Relaxed structures from a DFT study of one Xe atom in organosilicate glass (SiCOH) with CH2 as a quarter of its bridges (modelled as Si32C16O48H32)

They can include metastable forms, forms that only their symmetry keeps from distorting, and reference structures, such as a clean host or a free molecule. Many lattices were held, and may come from another functional. Learned potentials proposed many of the starting structures, and made any amorphous part.

A cell of the film with one added Xe (16 C, 32 H, 48 O, 32 Si and 1 Xe atoms), relaxed in r2SCAN+rVV10:
129
Lattice="11.7516 0.0653 0.281 0.067 12.158 -0.0849 0.2799 -0.0834 11.991" pbc="T T T"
H 5.149 3.32 0.148
O 7.234 6.02 0.167
H 4.802 8.008 0.156
C 4.562 11.661 0.172
H 5.156 0.375 0.341
Si 2.798 6.604 0.543
O 1.988 0.644 0.617
C 4.57 7.092 0.716
Si 8.142 7.23 0.76
C 5.247 4.083 0.933
O 7.261 10.434 0.912
Si 1.698 2.176 1.048
O 0.163 10.881 1.135
O 1.719 7.675 1.157
O 2.675 5.238 1.446
O 9.436 6.656 1.549
H 6.1 3.785 1.556
Si 10.308 11.14 1.571
H 9.365 1.283 1.833
O 0.282 2.217 1.795
H 4.751 7.301 1.775
O 7.175 7.992 1.845
Si 4.232 11.025 1.882
O 2.9 2.704 2.001
Si 3.718 4.113 1.987
O 2.7 10.533 2.003
Si 6.746 9.523 2.153
O 5.157 9.726 2.267
O 9.779 9.852 2.448
Si 1.153 10.735 2.442
C 9.827 0.573 2.531
Si 1.148 7.79 2.678
O 4.509 0.007 3.072
Si 10.037 6.517 3.062
O 11.617 6.882 3.097
O 0.72 9.296 3.089
H 9.077 0.357 3.305
Si 11.33 1.401 3.288
O 4.154 4.435 3.526
O 9.85 4.959 3.514
C 0.767 0.016 3.634
O 7.456 9.902 3.566
O 2.366 7.38 3.664
Si 9.018 9.444 3.827
H 1.711 0.509 3.901
C 9.123 7.64 4.217
H 8.094 7.263 4.295
H 0.432 11.805 4.505
Si 4.625 0.49 4.607
O 4.193 2.057 4.649
H 0.423 2.808 4.586
C 11.119 2.588 4.708
H 4.974 6.785 4.709
Si 4.709 3.569 4.776
O 6.338 3.585 4.808
H 7.069 0.753 4.898
Si 10.144 4.142 4.895
O 9.567 10.338 5.067
Si 2.618 7.084 5.234
H 9.596 7.504 5.199
H 6.557 11.328 5.323
C 6.26 0.243 5.437
O 3.571 11.874 5.439
H 10.86 1.987 5.593
O 1.799 5.712 5.551
C 4.41 6.984 5.631
O 8.766 3.773 5.661
O 10.936 5.215 5.853
H 4.732 7.966 6.003
Si 7.233 3.816 6.181
O 4.249 4.233 6.183
O 1.978 8.248 6.189
H 7.19 6.286 6.406
Si 0.53 5.286 6.463
O 11.172 8.893 6.613
Si 10.129 10.132 6.573
Si 4.859 5.632 6.816
O 2.049 1.444 6.91
C 6.718 5.446 6.933
O 10.936 11.498 6.945
Si 3.173 0.281 7.016
O 0.886 3.823 7.036
Si 6.161 0.85 7.208
Si 0.698 8.279 7.187
H 7.902 9.384 7.314
C 6.953 2.506 7.482
O 4.563 0.881 7.608
Si 0.996 2.384 7.696
C 0.318 6.569 7.78
C 8.779 9.825 7.807
O 2.668 11.235 7.835
H 7.946 2.3 7.913
O 11.274 1.756 7.975
H 7.056 5.486 7.977
O 6.935 11.956 8.171
H 6.379 2.973 8.298
O 4.131 5.843 8.263
Si 10.887 0.244 8.383
O 1.012 9.277 8.434
H 11.067 6.587 8.505
H 9.164 9.054 8.49
H 1.036 6.33 8.576
Si 8.238 11.275 8.831
Si 1.595 10.717 8.941
O 9.402 0.198 9.02
O 0.329 11.752 9.027
O 1.445 2.554 9.225
O 3.749 3.7 9.8
Si 4.038 5.306 9.794
Si 2.67 2.593 10.254
H 2.561 7.196 10.269
O 3.388 1.14 10.351
H 3.203 9.802 10.447
O 7.9 10.806 10.351
O 5.508 5.503 10.478
H 8.341 7.996 10.499
C 2.428 10.574 10.569
H 1.756 5.672 10.65
C 2.711 6.209 10.734
Xe 9.979 3.346 11.132
H 9.968 8.182 11.152
H 1.717 10.188 11.311
Si 3.259 12.055 11.336
C 8.903 8.316 11.387
H 5.393 10.84 11.571
O 2.009 2.989 11.683
Si 8.581 10.13 11.662
Si 5.912 5.619 12.072
O 9.944 10.922 12.068

A cell of the film with one added Xe (16 C, 32 H, 48 O, 32 Si and 1 Xe atoms), relaxed in r2SCAN+rVV10:
129
Lattice="11.7516 0.0653 0.281 0.067 12.158 -0.0849 0.2799 -0.0834 11.991" pbc="T T T"
H 5.162 3.316 0.105
H 4.807 8.006 0.112
C 4.547 11.617 0.131
H 5.152 0.325 0.282
Si 2.805 6.596 0.501
O 2.004 0.635 0.621
C 4.577 7.086 0.666
Si 8.152 7.225 0.717
C 5.26 4.083 0.886
O 7.259 10.424 0.879
Si 1.706 2.168 1.036
O 1.726 7.668 1.113
O 0.159 10.888 1.126
O 2.688 5.236 1.414
H 6.113 3.789 1.512
O 9.441 6.642 1.511
Si 10.305 11.144 1.563
H 4.759 7.29 1.727
H 9.368 1.288 1.833
O 0.292 2.21 1.786
O 7.182 7.977 1.805
Si 4.229 10.994 1.848
Si 3.735 4.111 1.946
O 2.916 2.704 1.972
O 2.697 10.506 1.978
Si 6.748 9.505 2.118
O 5.157 9.697 2.232
O 9.777 9.848 2.428
Si 1.155 10.725 2.425
C 9.831 0.574 2.528
Si 1.156 7.782 2.636
Si 10.047 6.507 3.024
O 4.578 12.131 2.954
O 11.627 6.871 3.054
O 0.714 9.283 3.057
H 9.087 0.362 3.307
Si 11.343 1.394 3.278
O 4.182 4.422 3.484
O 9.865 4.95 3.481
O 7.452 9.881 3.534
C 0.78 0.006 3.62
O 2.381 7.384 3.617
Si 9.015 9.43 3.802
H 1.727 0.498 3.879
C 9.132 7.626 4.184
H 8.105 7.242 4.263
H 0.452 11.799 4.495
Si 4.635 0.463 4.571
O 4.206 2.031 4.594
H 0.44 2.814 4.558
C 11.137 2.585 4.69
Si 4.724 3.541 4.728
H 4.978 6.681 4.65
H 7.079 0.724 4.848
O 6.352 3.561 4.768
Si 10.157 4.136 4.865
O 9.558 10.325 5.045
Si 2.64 7.07 5.181
H 9.607 7.489 5.165
H 6.568 11.304 5.285
C 6.273 0.219 5.394
O 3.585 11.858 5.418
O 1.802 5.708 5.484
H 10.884 1.995 5.583
O 8.776 3.77 5.626
C 4.428 6.931 5.569
O 10.944 5.206 5.828
H 4.787 7.912 5.902
Si 7.242 3.799 6.144
O 4.253 4.19 6.136
O 2.029 8.233 6.159
Si 0.551 5.281 6.419
H 7.177 6.27 6.389
O 11.23 8.909 6.544
Si 10.17 10.135 6.533
Si 4.853 5.588 6.776
O 2.085 1.435 6.903
C 6.713 5.42 6.906
O 10.961 11.518 6.88
Si 3.202 0.264 7
O 0.934 3.822 6.986
Si 0.734 8.275 7.138
Si 6.191 0.828 7.164
H 7.999 9.328 7.338
C 6.976 2.486 7.44
O 4.6 0.852 7.585
Si 1.027 2.39 7.663
C 0.339 6.568 7.731
C 8.862 9.819 7.805
O 2.701 11.221 7.825
O 11.302 1.772 7.928
H 7.971 2.283 7.865
H 7.046 5.452 7.951
O 6.985 11.936 8.114
O 4.101 5.765 8.215
Si 10.913 0.258 8.323
H 6.401 2.945 8.26
H 11.085 6.59 8.45
O 1.035 9.268 8.392
H 1.051 6.333 8.533
H 9.286 9.084 8.505
Si 8.287 11.279 8.798
Xe 5.298 8.91 8.882
Si 1.604 10.707 8.912
O 9.432 0.22 8.97
O 0.347 11.753 8.964
O 1.448 2.574 9.198
O 3.772 3.66 9.805
Si 4.038 5.268 9.759
Si 2.666 2.571 10.238
H 2.565 7.163 10.217
O 3.36 1.106 10.324
O 7.941 10.834 10.324
O 5.512 5.492 10.426
H 8.362 8.009 10.461
H 1.758 5.646 10.619
H 2.995 9.709 10.621
C 2.328 10.58 10.589
C 2.714 6.182 10.695
H 9.985 8.193 11.126
H 1.507 10.358 11.285
Si 3.236 12.029 11.321
C 8.919 8.323 11.355
H 5.361 10.783 11.531
Si 8.592 10.136 11.638
O 2.001 2.967 11.664
Si 5.921 5.617 12.02
O 7.525 5.937 12.097
O 9.95 10.93 12.058

A cell of the film with one added Xe (16 C, 32 H, 48 O, 32 Si and 1 Xe atoms), relaxed in r2SCAN+rVV10:
129
Lattice="11.7516 0.0653 0.281 0.067 12.158 -0.0849 0.2799 -0.0834 11.991" pbc="T T T"
C 4.539 11.685 0.204
H 5.084 0.435 0.381
Si 2.9 6.61 0.533
O 1.947 0.626 0.643
C 4.667 7.123 0.631
Si 8.263 7.278 0.646
C 5.349 4.111 0.864
O 7.369 10.549 0.907
Si 1.733 2.175 1.057
O 0.212 10.914 1.116
O 1.877 7.722 1.159
H 6.214 3.744 1.429
O 2.797 5.25 1.45
O 9.49 6.671 1.522
Si 10.366 11.246 1.504
O 7.262 8.101 1.632
H 9.531 1.426 1.713
H 4.867 7.387 1.672
O 0.4 2.291 1.931
O 3.051 2.661 1.856
Si 3.825 4.088 1.939
Si 4.245 11.012 1.903
O 2.718 10.506 2.048
Si 6.831 9.578 2.092
O 5.237 9.747 2.224
C 9.891 0.686 2.438
O 9.809 9.981 2.388
Si 1.159 10.728 2.447
Si 1.229 7.786 2.647
O 11.755 6.799 2.944
Si 10.155 6.529 3.011
O 0.701 9.269 3.043
H 9.064 0.497 3.136
O 4.56 12.114 3.052
Si 11.36 1.431 3.33
O 4.156 4.284 3.518
O 9.925 4.989 3.515
Xe 6.774 5.884 3.505
O 7.525 9.826 3.544
C 0.749 -0.008 3.666
O 2.396 7.421 3.71
Si 9.126 9.516 3.781
H 1.691 0.467 3.972
C 9.517 7.775 4.227
H 0.388 11.761 4.516
Si 4.534 0.419 4.679
O 3.972 1.949 4.715
H 0.342 2.778 4.736
C 11.052 2.574 4.769
Si 4.575 3.43 4.824
H 8.687 7.382 4.822
Si 10.086 4.147 4.907
H 4.901 7.143 4.944
H 10.353 7.857 4.933
H 6.992 0.664 4.976
O 6.186 3.262 4.967
O 9.608 10.46 5.02
Si 2.515 7.138 5.3
H 6.431 11.271 5.441
C 6.168 0.195 5.525
O 3.505 11.774 5.517
H 10.716 1.958 5.617
O 8.643 3.792 5.564
O 1.662 5.773 5.551
C 4.269 7.065 5.831
O 10.818 5.196 5.935
O 4.089 4.225 6.144
Si 7.159 3.711 6.224
O 1.81 8.308 6.198
H 4.46 7.964 6.434
Si 0.436 5.303 6.501
H 7.101 6.188 6.514
Si 10.051 10.228 6.565
O 11.039 8.955 6.723
Si 4.738 5.579 6.823
O 1.935 1.408 6.895
O 0.851 3.838 7.034
C 6.588 5.331 6.965
O 10.883 11.566 6.981
Si 3.08 0.268 7.054
H 7.713 9.694 7.083
Si 6.064 0.844 7.283
Si 0.576 8.31 7.25
O 4.455 0.936 7.628
C 7.005 2.423 7.552
Si 0.949 2.402 7.706
C 8.603 9.936 7.678
H 8.015 2.104 7.85
C 0.227 6.582 7.826
O 2.586 11.251 7.912
H 6.86 5.326 8.03
O 11.213 1.807 8.07
O 4.025 5.74 8.28
H 8.839 9.037 8.261
O 6.774 11.967 8.302
Si 10.817 0.286 8.436
H 6.583 2.897 8.451
O 0.927 9.285 8.505
H 0.963 6.353 8.61
H 10.987 6.58 8.572
Si 8.146 11.308 8.833
O 9.307 0.239 9.019
Si 1.507 10.726 9.009
O 1.477 2.594 9.203
O 11.991 11.828 9.368
Si 4.042 5.255 9.821
O 3.797 3.646 9.905
Si 2.657 2.571 10.277
H 2.573 7.144 10.266
O 7.903 10.775 10.342
O 3.336 1.103 10.371
O 5.543 5.505 10.42
H 8.656 8.083 10.391
H 3.177 9.806 10.413
C 2.39 10.552 10.608
H 1.783 5.629 10.725
C 2.736 6.175 10.761
H 10.196 8.337 11.213
C 9.107 8.393 11.343
H 1.729 10.119 11.368
Si 3.221 12.031 11.37
Si 8.666 10.188 11.643
H 5.41 10.901 11.596
O 1.937 2.962 11.68
H 5.46 3.297 12.049
Si 6.013 5.654 11.996
O 7.618 6.002 12.011
H 5.138 7.938 12.018
O 10.019 11.028 11.993

A cell of the film with one added Xe (16 C, 32 H, 48 O, 32 Si and 1 Xe atoms), relaxed in r2SCAN+rVV10:
129
Lattice="12.08 0.0068 0.0927 0.0092 11.5785 -0.2185 0.0942 -0.2168 11.8765" pbc="T T T"
Xe 5.706 8.921 -0.07
H 6.541 4.299 0.042
O 8.789 7.124 0.028
O 8.53 0.61 0.196
O 2.366 2.048 0.384
H 10.35 3.991 0.351
H 1.248 9.541 0.388
C 6.662 5.3 0.478
Si 8.506 5.618 0.662
H 3.844 6.603 0.745
O 11.19 7.97 0.721
Si 3.231 0.83 1.02
Si 1.497 3.277 0.994
O 4.704 1.336 1.4
C 1.437 9.312 1.435
H 2.472 8.956 1.513
Si 11.384 1.46 1.676
O 7.125 2.192 1.726
Si 8.263 1.013 1.757
C 4.009 6.41 1.815
O 1.086 6.525 1.841
Si 0.257 7.945 1.809
O 0.3 2.7 1.914
O 2.406 4.193 1.923
H 6.9 10.632 1.927
Si 5.55 5.353 1.986
O 11.964 0.057 2.252
H 4.235 7.383 2.271
O 2.521 0.274 2.368
Si 5.638 2.257 2.39
O 5.167 3.803 2.359
Si 2.407 5.729 2.412
C 9.118 5.801 2.429
H 9.672 6.747 2.412
Si 1.253 10.866 2.391
C 9.777 1.788 2.472
H 9.603 2.87 2.47
C 7.632 11.168 2.549
H 9.86 5.035 2.688
H 8.444 10.455 2.751
O 6.374 6.001 3.254
H 9.877 1.496 3.527
H 10.679 8.892 3.469
C 11.57 8.255 3.575
Si 7.898 5.868 3.822
O 2.282 5.607 4.029
H 11.248 7.314 4.039
O 1.142 10.548 3.985
C 5.669 1.561 4.099
H 4.816 10.19 4.141
Si 6.76 0.054 4.36
H 4.648 1.336 4.438
O 8.063 4.426 4.604
O 2.096 8.173 4.581
Si 0.723 9.094 4.604
H 6.223 9.252 4.59
H 7.918 8.199 4.678
H 6.034 2.364 4.754
C 5.721 10.21 4.772
C 8.17 7.215 5.089
Si 2.199 6.673 5.216
H 9.257 7.249 5.281
O 7.971 0.357 5.46
O 0.861 6.457 6.114
Si 8.356 4.138 6.167
O 3.491 6.506 6.151
H 0.568 1.858 6.25
O 9.965 4.022 6.428
C 0.149 9.228 6.354
H 0.809 3.596 6.452
H 11.215 9.652 6.484
Si 5.085 10.226 6.498
O 7.679 2.726 6.578
Si 8.356 1.258 6.739
Si 7.464 6.904 6.794
O 4.065 8.989 6.784
O 9.964 1.464 6.915
H 0.816 9.918 6.889
O 4.264 0.038 6.975
C 0.431 2.693 6.951
O 5.869 7.116 6.951
O 7.703 5.307 7.051
Si 4.325 7.436 7.169
Si 0.237 7.558 7.157
Si 10.701 2.876 7.341
O 10.866 6.986 7.626
H 8.547 8.899 7.694
O 6.237 10.144 7.671
O 7.84 0.609 8.106
C 8.284 7.918 8.106
O 2.899 1.826 8.256
O 1.222 7.66 8.435
Si 3.856 0.549 8.472
Si 1.414 2.433 8.493
O 3.812 7.15 8.688
Si 6.801 11.275 8.715
Si 9.748 7.092 8.799
O 10.354 3.211 8.916
H 7.546 8.098 8.897
O 3.002 10.926 8.945
H 10.61 10.407 9.007
O 1.693 3.894 9.146
H 9.939 0.454 9.202
O 9.284 5.611 9.273
H 5.763 1.837 9.365
C 5.398 0.807 9.478
O 0.592 1.454 9.5
Si 2.42 7.428 9.484
C 10.382 11.272 9.644
O 7.664 10.551 9.89
Si 10.214 4.472 9.954
O 10.466 7.874 10.042
O 11.665 5.222 10.082
Si 1.112 4.831 10.319
O 2.039 6.165 10.437
O 2.598 8.763 10.385
Si 2.474 10.378 10.363
H 5.171 0.666 10.541
Si 11.914 0.402 10.563
O 0.92 10.786 10.582
Si 9.012 10.799 10.801
H 8.932 3.154 11.578
C 9.567 4.05 11.626
H 6.402 5.787 11.591
Si 10.03 8.003 11.601
O 3.379 11.02 11.555
O 1.052 3.978 11.675
O 9.394 9.498 11.725
O 11.487 1.164 11.929

A cell of the film with one added Xe (16 C, 32 H, 48 O, 32 Si and 1 Xe atoms), relaxed in r2SCAN+rVV10:
129
Lattice="12.08 0.0068 0.0927 0.0092 11.5785 -0.2185 0.0942 -0.2168 11.8765" pbc="T T T"
O 8.807 7.144 0.027
O 11.386 1.356 0.064
O 8.505 0.609 0.166
O 2.37 2.038 0.386
H 10.315 3.968 0.356
H 1.242 9.564 0.409
C 6.664 5.413 0.489
Si 8.514 5.644 0.665
O 11.212 7.981 0.712
H 3.882 6.68 0.753
Si 3.236 0.823 1.025
Si 1.51 3.281 0.981
O 4.708 1.338 1.396
H 2.474 8.978 1.523
C 1.439 9.331 1.453
Si 8.256 1.029 1.726
Si 11.388 1.469 1.684
O 7.127 2.217 1.692
O 1.096 6.539 1.827
C 4.025 6.458 1.822
Si 0.265 7.957 1.81
O 0.306 2.715 1.9
O 2.421 4.217 1.892
H 6.878 10.655 1.916
Si 5.559 5.388 1.991
O 11.97 0.08 2.289
O 5.167 3.829 2.307
H 4.246 7.417 2.311
O 2.529 0.283 2.382
Si 5.643 2.285 2.361
H 9.595 2.882 2.446
Si 2.419 5.749 2.395
C 9.13 5.818 2.43
H 9.676 6.769 2.42
Si 1.258 10.88 2.413
C 9.77 1.8 2.454
C 7.619 11.193 2.529
H 9.878 5.055 2.684
H 8.429 10.477 2.73
O 6.379 5.991 3.283
H 9.849 1.512 3.512
H 10.682 8.893 3.471
C 11.575 8.258 3.576
Si 7.913 5.871 3.825
O 2.287 5.611 4.013
H 11.255 7.315 4.039
O 1.153 10.553 4.005
C 5.689 1.616 4.082
H 4.79 10.256 4.116
Si 6.756 0.093 4.346
H 4.671 1.418 4.445
H 6.195 9.296 4.529
O 8.098 4.426 4.6
O 2.099 8.17 4.583
H 7.898 8.208 4.649
Si 0.727 9.094 4.608
H 6.083 2.424 4.715
C 5.703 10.255 4.735
C 8.176 7.237 5.074
Si 2.207 6.667 5.21
H 9.262 7.296 5.26
O 7.949 0.373 5.473
O 0.878 6.454 6.123
O 3.506 6.494 6.137
Si 8.386 4.137 6.164
H 0.533 1.744 6.275
H 0.819 3.483 6.418
O 9.991 3.989 6.426
C 0.146 9.222 6.354
H 11.208 9.638 6.479
Si 5.094 10.232 6.467
O 7.68 2.742 6.595
O 4.076 8.988 6.712
Si 8.323 1.259 6.769
Si 7.482 6.922 6.779
C 0.427 2.605 6.949
O 5.882 7.114 6.937
H 0.804 9.917 6.894
O 4.269 0.028 7.003
O 9.932 1.439 6.963
O 7.757 5.331 7.03
Si 4.337 7.449 7.136
Si 0.242 7.555 7.159
Si 10.703 2.842 7.356
O 10.874 6.974 7.625
O 6.26 10.104 7.623
H 8.564 8.908 7.696
O 7.778 0.615 8.132
C 8.296 7.926 8.099
O 2.901 1.778 8.311
O 1.213 7.679 8.447
Si 3.845 0.487 8.512
Si 1.407 2.382 8.498
O 3.81 7.222 8.658
Si 6.788 11.202 8.721
Si 9.755 7.094 8.797
O 10.371 3.215 8.925
H 7.558 8.1 8.89
H 10.601 10.394 9.001
O 2.962 10.862 8.95
O 1.652 3.868 9.107
Xe 5.261 4.302 9.07
H 9.942 0.448 9.205
O 9.287 5.616 9.276
O 0.583 1.42 9.516
Si 2.424 7.431 9.477
C 5.365 0.639 9.566
H 5.737 1.665 9.623
C 10.372 11.255 9.643
O 7.658 10.47 9.892
Si 10.216 4.478 9.959
O 10.472 7.888 10.035
O 11.665 5.231 10.095
Si 1.115 4.815 10.291
O 2.069 6.13 10.388
O 2.599 8.727 10.434
Si 2.462 10.341 10.391
H 5.115 0.341 10.588
Si 11.905 0.371 10.578
O 0.91 10.755 10.611
Si 9.001 10.779 10.797
H 8.887 3.181 11.56
O 1.069 3.961 11.646
C 9.547 4.058 11.624
Si 10.049 8.016 11.598
O 3.379 10.992 11.575
H 6.436 6.002 11.691
O 9.415 9.507 11.743
H 6.573 4.261 11.824

A cell of the film with one added Xe (16 C, 32 H, 48 O, 32 Si and 1 Xe atoms), relaxed in r2SCAN+rVV10:
129
Lattice="12.08 0.0068 0.0927 0.0092 11.5785 -0.2185 0.0942 -0.2168 11.8765" pbc="T T T"
O 8.794 7.11 0.015
O 11.386 1.325 0.074
O 8.535 0.6 0.184
H 10.278 3.924 0.336
O 2.383 2.035 0.403
C 6.63 5.398 0.449
H 1.198 9.583 0.424
Si 8.486 5.609 0.642
H 3.854 6.642 0.723
O 11.187 7.969 0.727
Si 3.232 0.808 1.047
Si 1.509 3.267 1.003
O 4.708 1.304 1.423
H 2.448 8.978 1.51
C 1.413 9.334 1.462
Si 8.265 1.019 1.738
Si 11.376 1.456 1.691
O 7.129 2.199 1.678
C 4.007 6.438 1.794
O 1.076 6.54 1.842
Si 0.241 7.957 1.823
O 0.304 2.691 1.912
O 2.399 4.209 1.928
H 6.911 10.626 1.928
Si 5.537 5.362 1.964
O 11.94 0.062 2.296
O 5.158 3.802 2.291
H 4.243 7.404 2.262
O 2.505 0.283 2.398
Si 5.652 2.263 2.36
H 9.59 2.888 2.443
Si 2.405 5.751 2.4
C 9.098 5.784 2.412
H 9.652 6.73 2.395
Si 1.234 10.881 2.427
C 9.766 1.807 2.466
C 7.646 11.172 2.54
H 9.842 5.018 2.667
H 8.469 10.468 2.733
O 6.357 5.966 3.255
H 9.853 1.531 3.526
H 10.637 8.889 3.464
C 11.537 8.269 3.584
Si 7.887 5.85 3.811
O 2.298 5.641 4.02
O 1.107 10.578 4.021
C 5.75 1.609 4.081
H 11.226 7.325 4.052
H 4.789 10.273 4.146
Si 6.786 0.072 4.357
H 4.749 1.466 4.507
O 8.076 4.414 4.601
O 2.059 8.209 4.551
H 7.864 8.188 4.64
Si 0.681 9.117 4.615
H 6.175 9.288 4.566
H 6.212 2.418 4.663
C 5.704 10.26 4.762
C 8.151 7.217 5.061
Si 2.201 6.72 5.195
H 9.24 7.283 5.231
O 7.979 0.343 5.488
O 0.892 6.477 6.127
O 3.513 6.616 6.098
Si 8.403 4.134 6.159
H 0.575 1.784 6.262
O 10.014 3.998 6.393
C 0.135 9.233 6.374
H 0.864 3.52 6.453
H 11.198 9.647 6.526
Si 5.105 10.269 6.5
O 7.739 2.723 6.595
Si 8.382 1.243 6.767
Xe 4.605 3.769 6.76
Si 7.484 6.91 6.781
O 4.099 9.029 6.8
O 9.991 1.434 6.931
C 0.455 2.631 6.95
H 0.805 9.93 6.897
O 4.27 0.064 7.017
O 7.769 5.32 7.038
O 5.889 7.118 6.966
Si 4.349 7.476 7.166
Si 0.254 7.564 7.174
Si 10.728 2.855 7.331
O 10.892 6.968 7.64
O 6.275 10.169 7.649
H 8.591 8.906 7.661
O 7.865 0.616 8.149
C 8.313 7.933 8.083
O 2.843 1.721 8.404
Si 3.864 0.494 8.542
Si 1.374 2.374 8.527
O 1.229 7.684 8.46
O 3.815 7.156 8.671
Si 6.815 11.267 8.737
Si 9.761 7.095 8.798
O 10.369 3.226 8.894
H 7.573 8.132 8.867
O 3.071 10.816 8.989
O 1.644 3.854 9.139
H 10.613 10.315 9.052
H 9.961 0.37 9.195
O 9.286 5.62 9.275
H 5.754 1.819 9.387
C 5.411 0.784 9.521
O 0.504 1.427 9.513
Si 2.433 7.408 9.493
C 10.376 11.195 9.663
Si 10.206 4.469 9.948
O 7.63 10.504 9.925
O 10.468 7.883 10.045
O 11.653 5.217 10.121
Si 1.103 4.804 10.318
O 2.056 6.119 10.41
Si 2.502 10.318 10.409
O 2.621 8.702 10.454
Si 11.9 0.342 10.586
H 5.211 0.646 10.589
O 0.95 10.758 10.585
Si 8.993 10.762 10.815
H 8.854 3.152 11.521
C 9.517 4.024 11.6
Si 10.028 7.994 11.605
O 3.393 10.974 11.605
O 1.063 3.953 11.674
H 6.52 4.269 11.749
H 6.415 6.019 11.684
O 9.373 9.476 11.756

A cell of the film with one added Xe (16 C, 32 H, 48 O, 32 Si and 1 Xe atoms), relaxed in r2SCAN+rVV10:
129
Lattice="12.08 0.0068 0.0927 0.0092 11.5785 -0.2185 0.0942 -0.2168 11.8765" pbc="T T T"
O 8.745 7.118 0.025
O 8.581 0.595 0.13
O 2.425 2.03 0.381
H 10.329 4.013 0.416
H 1.217 9.486 0.371
C 6.624 5.374 0.486
Si 8.472 5.623 0.683
O 11.15 7.918 0.722
H 3.905 6.677 0.773
Si 3.239 0.777 1.025
Si 1.529 3.248 0.979
C 1.38 9.274 1.425
O 4.692 1.244 1.509
H 2.417 8.931 1.536
O 7.116 2.145 1.582
Si 8.286 1.002 1.681
Si 11.379 1.452 1.659
C 4.021 6.43 1.84
O 1.065 6.498 1.787
Si 0.218 7.903 1.8
O 0.344 2.651 1.904
O 2.426 4.212 1.873
H 6.993 10.565 1.896
Si 5.535 5.323 2.003
O 11.892 0.029 2.247
O 2.454 0.203 2.314
O 5.167 3.754 2.301
C 9.766 1.827 2.421
Si 5.688 2.221 2.364
H 9.589 2.907 2.385
Si 2.395 5.742 2.374
C 9.081 5.818 2.449
H 9.568 6.8 2.443
H 4.262 7.371 2.352
Si 1.179 10.825 2.366
C 7.731 11.127 2.489
H 8.582 10.449 2.645
H 9.879 5.101 2.684
O 6.351 5.903 3.308
H 9.846 1.559 3.484
H 10.631 8.806 3.471
C 11.54 8.194 3.574
Si 7.884 5.811 3.859
O 2.222 5.635 3.987
H 11.244 7.247 4.043
O 1.069 10.525 3.964
C 6.037 1.647 4.08
H 4.827 10.352 4.107
Si 6.909 0.022 4.327
H 6.754 2.415 4.406
H 6.155 9.272 4.47
O 8.109 4.371 4.633
O 2.061 8.182 4.588
Si 0.67 9.074 4.598
Xe 2.682 2.442 4.681
H 7.852 8.135 4.731
C 5.743 10.261 4.719
H 5.202 1.722 4.775
C 8.139 7.154 5.127
Si 2.171 6.674 5.197
H 9.226 7.214 5.306
O 8.102 0.231 5.473
O 0.859 6.448 6.13
O 3.485 6.484 6.097
Si 8.347 4.066 6.205
H 0.478 1.886 6.327
C 0.087 9.207 6.344
O 9.944 3.981 6.523
H 11.144 9.609 6.47
Si 5.109 10.211 6.454
O 7.701 2.623 6.569
H 0.723 3.619 6.557
O 4.096 8.959 6.7
Si 8.402 1.166 6.754
Si 7.435 6.822 6.825
H 0.737 9.917 6.876
O 4.275 0.008 6.961
O 9.994 1.408 6.976
O 5.845 7.048 6.967
C 0.38 2.703 7.05
O 7.647 5.218 7.076
Si 4.308 7.411 7.128
Si 0.21 7.545 7.162
Si 10.666 2.835 7.445
O 10.849 6.946 7.63
O 6.24 10.096 7.645
H 8.493 8.825 7.708
O 7.864 0.522 8.115
C 8.253 7.843 8.131
O 2.895 1.772 8.251
O 1.181 7.685 8.45
Si 3.863 0.503 8.462
Si 1.425 2.396 8.526
O 3.763 7.14 8.636
Si 6.8 11.206 8.713
Si 9.734 7.038 8.807
H 7.523 8.011 8.931
O 3.019 10.874 8.94
O 10.271 3.124 9.013
H 10.674 10.298 9.028
H 9.998 0.342 9.145
O 1.747 3.848 9.18
H 5.788 1.785 9.314
O 9.275 5.559 9.288
C 5.41 0.764 9.459
O 0.609 1.403 9.518
Si 2.397 7.413 9.472
C 10.415 11.181 9.627
O 7.637 10.472 9.907
Si 10.19 4.427 9.999
O 10.454 7.827 10.045
O 11.661 5.146 10.055
Si 1.113 4.792 10.316
O 2.014 6.144 10.417
O 2.629 8.723 10.399
Si 2.51 10.339 10.371
H 5.189 0.654 10.526
Si 11.929 0.346 10.57
O 0.96 10.756 10.612
Si 9.018 10.746 10.77
O 3.441 10.978 11.547
H 8.923 3.148 11.639
Si 10.004 7.972 11.597
O 1.041 3.937 11.67
C 9.547 4.051 11.68
H 6.395 5.985 11.716
O 9.391 9.47 11.725
H 6.533 4.237 11.794
O 11.491 1.136 11.915
